Relaxed structures from a DFT study of Os on Ga's site in GaN (P63mc)

They can include metastable forms and reference structures, such as a clean host or a free molecule. Learned potentials proposed many of the starting structures, and made any amorphous part.

A periodic cell (Ga77N78Os, charge +1), relaxed in HSE06:
156
Lattice="11.1438 -2.7574 5.1846 -1.592 -8.2721 10.3692 6.3679 -5.5148 -10.3692" pbc="T T T"
N 7.96 -6.436 -8.413
Ga 6.367 -7.355 -7.771
N 9.55 -7.351 -5.823
N 12.73 -7.354 -5.827
N 6.368 -7.349 -5.823
N 4.78 -4.592 -5.833
Ga 6.375 -9.187 -5.192
Ga 9.553 -9.189 -5.185
Ga 4.776 -6.431 -5.188
Ga 7.96 -6.43 -5.187
Ga 11.136 -6.431 -5.183
N 6.376 -9.184 -3.234
N 9.553 -9.188 -3.231
N 12.736 -9.189 -3.231
N 15.918 -9.193 -3.228
N 4.776 -6.431 -3.234
N 7.962 -6.429 -3.235
N 11.144 -6.432 -3.232
N 3.186 -3.678 -3.234
N 6.368 -3.675 -3.234
Ga 4.777 -10.08 -2.637
Ga 7.965 -10.106 -2.595
Ga 11.144 -10.108 -2.593
Ga 14.321 -10.112 -2.589
Ga 12.728 -7.354 -2.588
Ga 15.907 -7.358 -2.596
Ga 6.371 -7.342 -2.6
Ga 9.552 -7.35 -2.594
Ga 4.778 -4.594 -2.595
Ga 7.96 -4.592 -2.595
N 6.397 -12.882 -0.648
N 4.776 -10.078 -0.647
N 7.961 -10.108 -0.638
N 11.145 -10.109 -0.639
N 14.328 -10.106 -0.638
N 12.736 -7.351 -0.637
N 3.184 -7.343 -0.642
N 6.369 -7.346 -0.644
N 9.552 -7.35 -0.64
N 4.779 -4.594 -0.641
N 7.959 -4.592 -0.641
N 11.144 -4.595 -0.641
N 3.191 -1.84 -0.644
Os 4.776 -11.949 -0.112
Ga 8.007 -11.932 0.018
Ga 11.152 -11.945 -0.001
Ga 14.324 -11.943 -0.008
Ga 6.404 -9.157 0.017
Ga 9.561 -9.184 0
Ga 12.735 -9.188 0
Ga 4.778 -6.427 0.001
Ga 7.965 -6.426 -0.002
Ga 11.144 -6.432 -0.001
Ga 14.328 -6.434 -0.003
Ga 3.189 -3.682 -0.001
Ga 6.369 -3.675 -0.003
Ga 9.552 -3.68 -0.009
Ga 1.604 -0.965 0.017
N 4.776 -11.947 1.908
N 9.55 -3.684 1.95
N 9.549 -14.703 1.952
N 7.964 -11.945 1.957
N 11.143 -11.946 1.954
N 14.321 -11.941 1.951
N 3.181 -9.187 1.957
N 6.372 -9.187 1.957
N 9.551 -9.189 1.953
N 12.733 -9.188 1.953
N 1.591 -6.432 1.955
N 4.776 -6.433 1.953
N 7.959 -6.434 1.952
N 11.143 -6.432 1.954
N 3.185 -3.675 1.951
N 6.368 -3.675 1.952
Ga 6.381 -12.873 2.589
Ga 9.558 -12.868 2.597
Ga 12.732 -12.863 2.59
Ga 4.776 -10.094 2.589
Ga 7.965 -10.105 2.601
Ga 11.143 -10.106 2.592
Ga 14.325 -10.099 2.586
Ga 9.552 -7.351 2.592
Ga 12.736 -7.35 2.589
Ga 3.184 -7.343 2.595
Ga 6.368 -7.345 2.597
Ga 1.593 -4.593 2.59
Ga 4.776 -4.594 2.591
Ga 7.955 -4.599 2.587
Ga 11.144 -4.598 2.589
Ga 3.188 -1.841 2.596
Ga 6.361 -1.839 2.587
N 14.298 -15.638 4.536
N 6.365 -12.863 4.537
N 9.551 -12.866 4.548
N 12.735 -12.864 4.548
N 1.594 -10.109 4.547
N 4.777 -10.113 4.537
N 7.961 -10.107 4.549
N 11.144 -10.106 4.547
N 3.187 -7.352 4.546
N 6.367 -7.353 4.547
N 9.551 -7.351 4.547
N 12.737 -7.348 4.545
N 1.595 -4.592 4.544
N 4.776 -4.594 4.545
N 7.954 -4.597 4.543
N 11.144 -4.592 4.547
Ga 12.688 -14.689 5.202
Ga 4.776 -11.947 5.185
Ga 7.959 -11.945 5.185
Ga 11.135 -11.94 5.188
Ga 14.293 -11.913 5.202
Ga 3.185 -9.19 5.181
Ga 6.368 -9.191 5.185
Ga 9.552 -9.188 5.188
Ga 12.731 -9.182 5.185
Ga 1.599 -6.429 5.176
Ga 4.777 -6.431 5.184
Ga 7.957 -6.44 5.187
Ga 11.143 -6.44 5.186
Ga 6.362 -3.678 5.186
Ga 9.54 -3.721 5.202
N 12.731 -14.702 7.142
N 7.96 -11.946 7.138
N 11.144 -11.945 7.141
N 3.186 -9.19 7.135
N 6.368 -9.191 7.138
N 9.552 -9.189 7.143
N 1.601 -6.429 7.135
N 4.779 -6.431 7.137
N 7.961 -6.433 7.14
N 11.143 -6.432 7.14
Ga 0.026 -7.365 7.731
Ga 9.55 -12.866 7.774
Ga 12.732 -12.863 7.783
Ga 1.599 -10.115 7.769
Ga 4.777 -10.11 7.774
Ga 7.96 -10.108 7.777
Ga 11.143 -10.107 7.78
Ga 3.193 -7.353 7.77
Ga 6.369 -7.352 7.773
Ga 9.552 -7.352 7.78
N 4.776 -10.109 9.728
N 7.962 -10.107 9.739
N 11.144 -10.108 9.74
N 3.19 -7.354 9.727
N 6.369 -7.351 9.728
N 9.553 -7.351 9.74
Ga 11.144 -11.953 10.361
Ga 3.189 -9.192 10.369
Ga 6.364 -9.187 10.36
Ga 9.552 -9.189 10.367
N 11.145 -11.956 12.319
N 6.359 -9.185 12.319
N 9.552 -9.189 12.358
Ga 7.935 -10.122 12.916
